Relaxed structures from a DFT study of S on O's site in InGaZnO4 (P2/m)

They can include metastable forms and reference structures, such as a clean host or a free molecule. Learned potentials proposed many of the starting structures, and made any amorphous part.

A periodic cell (Ga24In24O95SZn24, charge +2), relaxed in HSE06:
168
Lattice="-6.6269 -7.6318 8.5523 -6.6422 7.5823 -8.6074 -3.3892 -9.5682 -8.6349" pbc="T T T"
O -9.961 -1.954 -14.956
Ga -8.354 -2.908 -14.726
O -13.37 -5.787 -12.811
O -6.684 -5.769 -12.793
O -8.348 -2.922 -12.785
O -9.952 -0.101 -12.828
O -9.998 -5.78 -12.7
O -11.639 -2.929 -12.683
O -8.322 2.801 -12.637
In -11.667 -4.846 -11.696
In -8.363 -4.83 -11.692
In -9.998 -1.991 -11.669
In -6.696 -1.953 -11.654
In -8.335 0.889 -11.636
O -11.704 -6.767 -10.718
O -8.373 -1.026 -10.656
O -8.356 -6.737 -10.58
O -10.004 -3.897 -10.561
O -6.748 -3.868 -10.639
Ga -13.394 -9.575 -8.679
Zn -11.678 -6.748 -8.735
Ga -8.371 -6.746 -8.653
Zn -5.038 -6.727 -8.681
Zn -13.313 -3.922 -8.675
Zn -6.701 -3.855 -8.658
Zn -8.332 -1.009 -8.677
Ga -15 -6.763 -8.633
Ga -10.011 -3.924 -8.623
Ga -11.623 -1.154 -8.64
Ga -5.037 -0.995 -8.584
Ga -6.682 1.852 -8.579
Ga -8.307 4.713 -8.593
O -13.39 -7.721 -8.457
O -6.758 -7.703 -8.409
O -8.399 -4.877 -8.398
O -10.022 -2.049 -8.418
O -6.717 3.736 -8.382
O -9.967 -7.657 -8.322
O -11.61 -4.825 -8.317
O -4.993 -4.792 -8.287
O -6.629 -1.921 -8.278
O -8.291 0.93 -8.295
O -13.404 -9.594 -6.485
O -6.72 -9.607 -6.489
O -15.02 -6.761 -6.508
O -10.049 -3.904 -6.457
O -3.385 -3.87 -6.451
O -9.95 -9.56 -6.382
O -8.399 -6.757 -6.428
O -11.612 -6.703 -6.364
O -13.251 -3.861 -6.355
O -11.678 -1.072 -6.419
O -5.049 -1.007 -6.427
O -6.705 1.845 -6.447
O -9.912 1.911 -6.36
O -8.353 4.705 -6.425
O -4.944 -6.671 -6.311
O -6.611 -3.81 -6.328
O -8.272 -0.964 -6.342
O -4.933 4.786 -6.289
Ga -10.005 -7.669 -6.199
Ga -3.335 -7.659 -6.168
Ga -4.995 -4.786 -6.168
Ga -8.312 -10.454 -6.11
Zn -5.024 -10.518 -6.057
Zn -11.712 -10.44 -6.05
Zn -13.326 -7.668 -6.073
Zn -6.673 -7.667 -6.148
Ga -11.636 -4.831 -6.144
Zn -8.336 -4.811 -6.116
Ga -6.653 -1.925 -6.148
Ga -8.298 0.919 -6.146
Zn -5.009 0.926 -6.052
Zn -9.959 -1.988 -6.043
Zn -3.359 -1.939 -6.023
Zn -6.647 3.785 -6.046
O -8.359 -10.525 -4.18
O -10.04 -7.707 -4.242
O -6.651 -7.716 -4.169
O -11.643 -4.833 -4.199
O -4.988 -4.773 -4.227
O -13.298 -1.982 -4.21
O -6.66 -1.924 -4.196
O -8.317 0.914 -4.209
O -11.639 -10.544 -4.077
O -13.292 -7.671 -4.09
O -8.323 -4.77 -4.121
O -9.927 -1.955 -4.057
O -4.95 0.94 -4.072
O -3.334 -1.927 -4.036
O -9.992 -13.326 -3.937
In -8.368 -6.753 -3.288
In -4.968 -6.741 -3.278
In -6.659 -3.835 -3.19
In -10.004 -9.577 -3.068
In -6.671 -9.572 -3.088
In -11.652 -6.727 -3.077
In -13.297 -3.88 -3.086
In -9.98 -3.874 -3.072
In -11.629 -1.004 -3.122
In -8.308 -0.983 -3.064
In -4.993 -0.975 -3.05
In -9.963 1.867 -3.106
In -6.64 1.876 -3.081
In -3.315 1.895 -3.08
In -11.695 -12.424 -2.986
In -8.324 -12.413 -2.967
In -3.348 -3.845 -3.031
O -6.659 -5.86 -2.207
O -11.711 -14.393 -2.108
O -6.673 -11.469 -2.059
O -8.335 -8.591 -2.097
O -9.951 -5.805 -2.097
O -3.429 -5.783 -2.073
O -11.648 -2.919 -2.098
O -6.666 -0.038 -2.078
O -8.343 -14.366 -1.974
O -11.65 -8.627 -1.969
O -5.023 -8.593 -1.966
O -13.299 -5.775 -1.965
O -5.072 -2.934 -2.033
O -9.989 -0.028 -1.996
O -3.289 0.002 -1.972
O -10.006 -11.45 -1.927
O -8.254 -2.934 -1.904
O -1.685 -2.872 -1.93
Ga -6.659 -6.292 -0.473
Zn -8.36 -8.742 -0.122
Zn -9.972 -5.762 -0.124
Zn -3.351 -5.743 -0.099
Zn -11.672 -2.886 -0.116
Zn -4.836 -2.805 -0.077
Zn -6.64 -0.022 -0.09
Ga -10.011 -11.496 0.005
Ga -8.485 -2.815 -0.003
Ga -3.308 -0.009 -0.015
O -8.396 -12.467 0.13
O -8.394 -0.967 0.148
O -10.067 -9.613 0.189
O -11.686 -6.747 0.163
O -1.714 -0.992 0.193
O -9.962 -15.273 0.255
O -6.619 -9.556 0.303
O -5.071 -6.867 0.253
O -8.23 -6.795 0.345
O -9.987 -3.823 0.302
O -3.246 -3.812 0.319
O -11.569 -0.962 0.272
O -4.916 -0.909 0.251
S -6.655 -4.311 0.49
O -6.741 -5.126 1.951
O -8.383 -2.809 2.141
O -9.913 -5.693 2.187
O -8.25 -8.578 2.28
O -4.898 -2.751 2.29
Ga -8.362 -6.697 2.382
Zn -8.321 -12.426 2.546
Ga -6.641 -9.565 2.465
Zn -4.892 -6.729 2.491
Ga -9.957 -3.808 2.469
Ga -3.305 -3.788 2.503
Zn -6.662 -3.343 2.897
O -8.213 -6.627 4.275
O -5.004 -6.639 4.444
In -8.293 -8.603 5.476
In -6.622 -5.73 5.556
O -6.661 -7.652 6.488
Zn -6.631 -7.64 8.486

A periodic cell (Ga24In24O95SZn24), relaxed in HSE06:
168
Lattice="-6.6269 -7.6318 8.5523 -6.6422 7.5823 -8.6074 -3.3892 -9.5682 -8.6349" pbc="T T T"
O -9.957 -1.951 -14.935
Ga -8.348 -2.921 -14.72
O -13.312 -5.823 -12.788
O -8.356 -2.928 -12.778
O -9.991 -0.078 -12.803
O -10.003 -5.785 -12.667
O -6.752 -5.807 -12.741
O -11.646 -2.936 -12.678
O -8.297 2.801 -12.68
In -11.674 -4.85 -11.673
In -8.367 -4.835 -11.652
In -10.005 -1.983 -11.681
In -8.339 0.895 -11.656
In -6.694 -1.957 -11.648
O -11.695 -6.774 -10.675
O -6.72 -3.878 -10.656
O -8.372 -1.022 -10.663
O -8.38 -6.75 -10.535
O -10.01 -3.886 -10.549
Ga -13.394 -9.578 -8.652
Zn -11.673 -6.756 -8.696
Zn -5.029 -6.71 -8.691
Zn -6.69 -3.862 -8.68
Zn -8.339 -0.997 -8.683
Ga -6.693 -9.56 -8.61
Ga -8.377 -6.752 -8.603
Ga -10.015 -3.901 -8.614
Ga -11.652 -1.078 -8.627
Ga -5.031 -0.987 -8.587
Ga -6.677 1.856 -8.595
Ga -8.283 4.714 -8.6
O -13.407 -7.717 -8.453
O -6.743 -7.691 -8.413
O -8.404 -4.868 -8.406
O -10.039 -2.023 -8.414
O -6.7 3.735 -8.403
O -9.973 -7.687 -8.311
O -11.617 -4.816 -8.317
O -4.982 -4.78 -8.286
O -6.631 -1.918 -8.292
O -8.285 0.942 -8.308
O -13.392 -9.613 -6.477
O -6.724 -9.601 -6.458
O -15.024 -6.773 -6.489
O -8.396 -6.766 -6.463
O -10.042 -3.906 -6.46
O -11.688 -1.05 -6.475
O -9.951 -9.577 -6.363
O -11.606 -6.712 -6.372
O -3.402 -3.869 -6.431
O -13.248 -3.844 -6.371
O -6.616 -3.816 -6.355
O -5.052 -0.998 -6.443
O -8.268 -0.949 -6.352
O -6.703 1.848 -6.448
O -9.921 1.904 -6.357
O -8.325 4.693 -6.422
O -4.958 -6.678 -6.335
O -4.934 4.769 -6.285
Ga -9.997 -7.696 -6.168
Ga -11.644 -4.828 -6.175
Ga -5.002 -4.794 -6.162
Ga -6.654 -1.929 -6.169
Ga -8.308 0.934 -6.15
Zn -11.686 -10.542 -6.07
Ga -8.323 -10.522 -6.128
Zn -5.029 -10.526 -6.051
Zn -13.326 -7.687 -6.075
Zn -6.675 -7.668 -6.08
Ga -3.348 -7.652 -6.14
Zn -8.329 -4.821 -6.1
Zn -9.981 -1.959 -6.099
Zn -3.343 -1.929 -6.068
Zn -4.988 0.943 -6.056
Zn -6.635 3.776 -6.013
O -8.35 -10.499 -4.183
O -10.012 -7.681 -4.225
O -11.659 -4.833 -4.233
O -5.015 -4.806 -4.223
O -13.296 -1.965 -4.223
O -6.668 -1.939 -4.232
O -8.31 0.93 -4.206
O -9.992 -13.381 -4.071
O -11.648 -10.504 -4.076
O -13.293 -7.671 -4.094
O -6.654 -7.676 -4.105
O -8.304 -4.801 -4.117
O -9.975 -1.929 -4.124
O -3.296 -1.901 -4.091
O -11.586 0.913 -4.066
O -4.972 0.957 -4.067
In -10 -3.864 -3.159
In -11.682 -12.444 -3.127
In -8.343 -12.43 -3.111
In -10.002 -9.579 -3.077
In -6.68 -9.573 -3.076
In -11.649 -6.724 -3.088
In -8.345 -6.73 -3.139
In -5.001 -6.72 -3.126
In -13.297 -3.868 -3.109
In -6.661 -3.848 -3.133
In -3.328 -3.84 -3.135
In -11.63 -1.003 -3.095
In -8.322 -0.971 -3.147
In -4.991 -0.963 -3.133
In -1.677 -0.969 -3.038
In -9.96 1.862 -3.046
In -6.644 1.868 -3.045
In -3.332 1.88 -3.003
O -4.986 -2.879 -2.185
O -11.691 -14.362 -2.112
O -6.708 -11.493 -2.082
O -8.357 -8.621 -2.088
O -9.995 -5.763 -2.108
O -3.385 -5.741 -2.084
O -11.649 -2.923 -2.113
O -8.365 -2.871 -2.063
O -6.672 -0.072 -2.083
O -8.363 -14.334 -1.979
O -10.004 -11.487 -1.979
O -11.652 -8.616 -1.968
O -5.009 -8.619 -1.965
O -13.3 -5.769 -1.985
O -6.668 -5.804 -2.045
O -9.962 -0.049 -1.963
O -1.676 -2.872 -1.943
O -3.336 -0.03 -1.921
Zn -4.715 -2.72 -0.261
Ga -8.504 -2.786 -0.175
Ga -10.014 -11.492 -0.051
Zn -6.683 -11.483 -0.102
Zn -8.343 -8.655 -0.104
Ga -6.668 -5.964 -0.146
Zn -9.959 -5.741 -0.112
Zn -3.355 -5.721 -0.092
Zn -11.656 -2.893 -0.123
Zn -6.64 -0.053 -0.092
Ga -8.372 -14.335 -0.046
O -8.404 -12.459 0.17
O -10.06 -9.616 0.164
O -5.041 -6.79 0.166
O -11.685 -6.736 0.157
O -8.406 -0.975 0.184
O -1.708 -0.992 0.211
O -9.961 -15.268 0.266
O -6.623 -9.549 0.272
O -8.282 -6.725 0.271
O -9.962 -3.794 0.274
S -6.591 -3.792 0.258
O -3.224 -3.787 0.3
O -11.574 -0.969 0.285
O -4.9 -0.898 0.314
O -8.254 -8.579 2.235
O -9.894 -5.706 2.225
O -6.7 -5.833 2.285
O -8.401 -2.89 2.334
Ga -6.644 -9.544 2.448
O -4.849 -2.807 2.421
Zn -8.321 -12.419 2.492
Ga -8.297 -6.702 2.489
Ga -9.954 -3.83 2.505
Ga -3.285 -3.799 2.51
Zn -4.986 -6.694 2.555
Zn -6.648 -3.839 2.613
O -8.34 -6.707 4.427
In -6.637 -5.74 5.511
O -6.658 -7.652 6.516
Zn -6.628 -7.629 8.5

A periodic cell (Ga24In24O95SZn24, charge +1, net moment 1 μB), relaxed in HSE06:
168
Lattice="-6.6269 -7.6318 8.5523 -6.6422 7.5823 -8.6074 -3.3892 -9.5682 -8.6349" pbc="T T T"
O -9.985 -1.967 -14.944
Ga -8.362 -2.921 -14.72
O -13.355 -5.809 -12.757
O -6.713 -5.762 -12.793
O -8.369 -2.905 -12.779
O -10.011 -0.067 -12.795
O -8.309 2.853 -12.689
O -10.002 -5.779 -12.64
O -11.647 -2.922 -12.617
In -8.358 -4.814 -11.663
In -6.694 -1.948 -11.665
In -8.338 0.917 -11.655
In -11.674 -4.846 -11.637
In -9.999 -1.96 -11.635
O -11.703 -6.767 -10.666
O -6.714 -3.865 -10.669
O -8.358 -0.994 -10.663
O -8.362 -6.724 -10.549
O -10.002 -3.874 -10.543
Zn -11.674 -6.765 -8.687
Zn -5.041 -6.739 -8.683
Zn -6.698 -3.857 -8.688
Zn -8.338 -0.985 -8.67
Ga -13.369 -9.628 -8.632
Ga -15.012 -6.777 -8.636
Ga -8.364 -6.75 -8.614
Ga -10.003 -3.878 -8.608
Ga -11.653 -1.013 -8.607
Ga -5.044 -0.998 -8.595
Ga -6.673 1.843 -8.611
O -13.403 -7.745 -8.437
O -6.758 -7.746 -8.43
O -8.399 -4.869 -8.415
O -10.047 -1.994 -8.436
O -9.958 -7.681 -8.318
O -11.613 -4.809 -8.317
O -4.982 -4.787 -8.295
O -6.64 -1.922 -8.311
O -8.285 0.963 -8.322
O -6.663 3.695 -8.224
Ga -8.31 4.6 -8.139
O -13.393 -9.636 -6.488
O -6.709 -9.643 -6.487
O -15.036 -6.786 -6.484
O -8.378 -6.763 -6.465
O -10.024 -3.884 -6.486
O -11.665 -1.022 -6.502
O -5.073 -0.999 -6.467
O -9.932 -9.571 -6.37
O -11.597 -6.721 -6.391
O -4.975 -6.7 -6.369
O -13.236 -3.852 -6.352
O -3.421 -3.884 -6.403
O -6.627 -3.812 -6.368
O -6.706 1.796 -6.384
O -8.266 -0.957 -6.349
O -9.905 1.855 -6.252
O -8.356 4.683 -6.256
O -4.916 4.778 -6.272
Ga -9.98 -7.687 -6.173
Ga -11.613 -4.834 -6.222
Ga -5.032 -4.813 -6.201
Zn -11.67 -10.547 -6.105
Ga -8.325 -10.536 -6.148
Zn -13.321 -7.699 -6.092
Zn -6.682 -7.697 -6.082
Ga -3.365 -7.664 -6.13
Zn -8.327 -4.819 -6.088
Zn -9.974 -1.953 -6.068
Ga -6.659 -1.934 -6.141
Zn -3.36 -1.92 -6.134
Ga -8.3 0.906 -6.077
Zn -4.988 0.917 -6.025
Zn -6.564 3.709 -5.958
Zn -5.033 -10.485 -5.941
O -11.576 -4.858 -4.274
O -5.091 -4.843 -4.25
O -13.246 -1.944 -4.295
O -8.332 -10.517 -4.204
O -9.997 -7.682 -4.231
O -6.664 -1.942 -4.202
O -3.359 -1.89 -4.15
O -9.996 -13.361 -4.097
O -11.648 -10.519 -4.119
O -13.293 -7.652 -4.107
O -6.661 -7.675 -4.093
O -8.307 -4.8 -4.102
O -9.95 -1.934 -4.088
O -11.603 0.927 -4.068
O -8.303 0.904 -4.142
O -4.963 0.952 -4.046
In -13.171 -3.897 -3.293
In -3.48 -3.869 -3.284
In -11.677 -12.434 -3.116
In -8.357 -12.422 -3.081
In -10.001 -9.579 -3.119
In -11.633 -6.741 -3.09
In -8.333 -6.717 -3.111
In -5.033 -6.724 -3.073
In -9.95 -3.855 -3.089
In -6.693 -3.846 -3.078
In -11.623 -0.994 -3.082
In -8.308 -0.993 -3.062
In -4.993 -0.974 -3.068
In -6.691 -9.567 -3.05
In -9.958 1.851 -3.033
In -6.637 1.866 -3.023
In -3.336 1.924 -3.033
O -11.698 -14.349 -2.111
O -6.718 -11.484 -2.061
O -8.371 -8.622 -2.089
O -9.996 -5.776 -2.1
O -3.394 -5.715 -2.115
O -11.641 -2.938 -2.123
O -5.028 -2.919 -2.109
O -8.358 -14.327 -1.961
O -10.005 -11.471 -1.979
O -11.642 -8.636 -1.985
O -6.675 -5.755 -1.971
O -13.28 -5.733 -2.011
O -8.313 -2.892 -1.958
O -6.655 -0.061 -2.05
O -3.305 -0.002 -1.983
O -5.026 -8.6 -1.939
O -9.97 -0.055 -1.94
S -1.703 -2.784 -1.799
Ga -10.014 -11.491 -0.055
Zn -6.683 -11.475 -0.093
Zn -8.336 -8.601 -0.126
Zn -9.987 -5.742 -0.113
Zn -3.343 -5.728 -0.123
Zn -11.631 -2.912 -0.134
Zn -4.963 -2.909 -0.119
Zn -6.628 -0.051 -0.065
Ga -3.343 -0.047 -0.054
Ga -6.656 -5.739 -0.028
Ga -8.316 -2.897 -0.01
O -11.698 -6.748 0.133
O -8.408 -12.465 0.19
O -10.043 -9.608 0.187
O -5.046 -6.709 0.161
O -6.695 -3.858 0.164
O -1.721 -1.08 0.173
O -8.359 -1.019 0.201
O -9.963 -15.302 0.251
O -6.633 -9.525 0.3
O -8.266 -6.667 0.286
O -9.923 -3.806 0.273
O -11.588 -0.984 0.274
O -4.912 -0.983 0.29
O -3.32 -3.848 0.489
O -6.667 -5.745 2.113
O -8.338 -2.918 2.142
O -9.923 -5.699 2.208
O -8.247 -8.538 2.288
O -4.933 -2.836 2.339
Ga -6.627 -9.532 2.377
Ga -8.289 -6.641 2.368
Zn -8.325 -12.424 2.451
Ga -9.939 -3.824 2.45
Zn -4.986 -6.685 2.555
Ga -3.372 -3.861 2.579
Zn -6.639 -3.822 2.55
O -8.298 -6.568 4.318
In -8.298 -8.459 5.205
In -6.62 -5.694 5.536
O -6.694 -7.635 6.456
Zn -6.628 -7.653 8.435
